Relaxed surfaces of NiPtSi2 (P21/m)

Miller indices refer to the conventional cell with roughly a = 5.4 Å, b = 3.5 Å, c = 5.8 Å, beta = 90.5°. A slab's termination, or an adsorbate's site, needn't be the most stable one. Unless it was free, the lattice is the bulk crystal's, which may come from another functional.

A (111) slab with C added as an adsorbate (1 C, 6 Ni, 6 Pt and 12 Si atoms), relaxed in RPBE with the first 15 atoms held:
25
Lattice="6.4349 0 0 1.9573 6.6199 0 0 0 21.8619" pbc="T T F"
Ni 2.123 5.645 6.487
Si 6.379 6.131 6.658
Si 2.106 3.458 6.837
Pt 4.549 4.562 7.031
Si 6.173 2.738 7.086
Pt 3.771 1.763 7.153
Si 1.849 0.295 7.393
Ni 5.999 0.703 8.262
Ni 6.911 4.618 8.501
Si 4.636 4.951 9.382
Pt 2.737 3.404 9.495
Si 4.247 1.453 9.649
Si 6.723 2.558 9.713
Pt 1.798 0.607 9.867
Si 1.857 5.68 9.98
Ni 4.995 3.343 11.021
Ni 5.923 6.095 11.076
Si 2.571 3.618 11.984
Pt 0.721 2.08 12.121
Si 2.223 0.273 12.442
Si 4.817 1.328 12.408
Pt 1.845 5.927 12.407
Si 6.472 4.307 12.768
C 4.007 2.902 12.917
Ni 4.34 4.783 13.164

A (111) slab with C added as an adsorbate (1 C, 6 Ni, 6 Pt and 12 Si atoms), relaxed in RPBE with the first 15 atoms held:
25
Lattice="6.4349 0 0 1.9573 6.6199 0 0 0 21.8619" pbc="T T F"
Ni 2.123 5.645 6.487
Si 6.379 6.131 6.658
Si 2.106 3.458 6.837
Pt 4.549 4.562 7.031
Si 6.173 2.738 7.086
Pt 3.771 1.763 7.153
Si 1.849 0.295 7.393
Ni 5.999 0.703 8.262
Ni 6.911 4.618 8.501
Si 4.636 4.951 9.382
Pt 2.737 3.404 9.495
Si 4.247 1.453 9.649
Si 6.723 2.558 9.713
Pt 1.798 0.607 9.867
Si 1.857 5.68 9.98
Ni 6.088 6.079 10.783
Ni 4.927 3.268 10.949
Pt 7.039 2.31 12.119
Ni 4.153 5.211 12.11
Si 4.849 1.292 12.369
Pt 8.171 5.965 12.443
Si 2.879 3.343 12.497
Si 6.286 4.516 12.559
Si 2.118 0.653 12.91
C 3.464 1.808 13.42

A (111) slab (6 Ni, 6 Pt and 12 Si atoms), relaxed in RPBE with the first 15 atoms held:
24
Lattice="6.4349 0 0 1.9573 6.6199 0 0 0 21.8619" pbc="T T F"
Ni 2.123 5.645 6.487
Si 6.379 6.131 6.658
Si 2.106 3.458 6.837
Pt 4.549 4.562 7.031
Si 6.173 2.738 7.086
Pt 3.771 1.763 7.153
Si 1.849 0.295 7.393
Ni 5.999 0.703 8.262
Ni 6.911 4.618 8.501
Si 4.636 4.951 9.382
Pt 2.737 3.404 9.495
Si 4.247 1.453 9.649
Si 6.723 2.558 9.713
Pt 1.798 0.607 9.867
Si 1.857 5.68 9.98
Ni 6.014 6.011 10.863
Ni 4.967 3.307 11.102
Si 2.68 3.717 11.961
Pt 0.763 2.245 12.208
Si 4.788 1.267 12.275
Pt 1.937 6.067 12.335
Si 2.421 0.541 12.527
Si 6.543 4.494 12.718
Ni 4.363 4.977 12.885

A (111) slab with O added as an adsorbate (6 Ni, 1 O, 6 Pt and 12 Si atoms), relaxed in RPBE with the first 15 atoms held:
25
Lattice="6.4349 0 0 1.9573 6.6199 0 0 0 21.8619" pbc="T T F"
Ni 2.123 5.645 6.487
Si 6.379 6.131 6.658
Si 2.106 3.458 6.837
Pt 4.549 4.562 7.031
Si 6.173 2.738 7.086
Pt 3.771 1.763 7.153
Si 1.849 0.295 7.393
Ni 5.999 0.703 8.262
Ni 6.911 4.618 8.501
Si 4.636 4.951 9.382
Pt 2.737 3.404 9.495
Si 4.247 1.453 9.649
Si 6.723 2.558 9.713
Pt 1.798 0.607 9.867
Si 1.857 5.68 9.98
Ni 6.002 6.07 10.919
Ni 4.958 3.281 11.075
Si 2.641 3.707 11.957
Pt 0.733 2.225 12.209
Si 4.872 1.299 12.313
Pt 1.917 6.046 12.339
Si 6.516 4.479 12.675
Si 2.302 0.54 12.806
Ni 4.335 4.975 12.786
O 3.68 1.275 13.502

A (111) slab with O added as an adsorbate (6 Ni, 1 O, 6 Pt and 12 Si atoms), relaxed in RPBE with the first 15 atoms held:
25
Lattice="6.4349 0 0 1.9573 6.6199 0 0 0 21.8619" pbc="T T F"
Ni 2.123 5.645 6.487
Si 6.379 6.131 6.658
Si 2.106 3.458 6.837
Pt 4.549 4.562 7.031
Si 6.173 2.738 7.086
Pt 3.771 1.763 7.153
Si 1.849 0.295 7.393
Ni 5.999 0.703 8.262
Ni 6.911 4.618 8.501
Si 4.636 4.951 9.382
Pt 2.737 3.404 9.495
Si 4.247 1.453 9.649
Si 6.723 2.558 9.713
Pt 1.798 0.607 9.867
Si 1.857 5.68 9.98
Ni 6.017 6.006 10.897
Ni 4.957 3.349 11.135
Si 2.708 3.701 11.999
Si 4.791 1.275 12.242
Pt 0.78 2.233 12.156
Pt 1.935 6.055 12.325
Si 2.391 0.493 12.464
Si 6.587 4.447 12.746
Ni 4.227 4.982 13.155
O 5.796 4.689 14.148
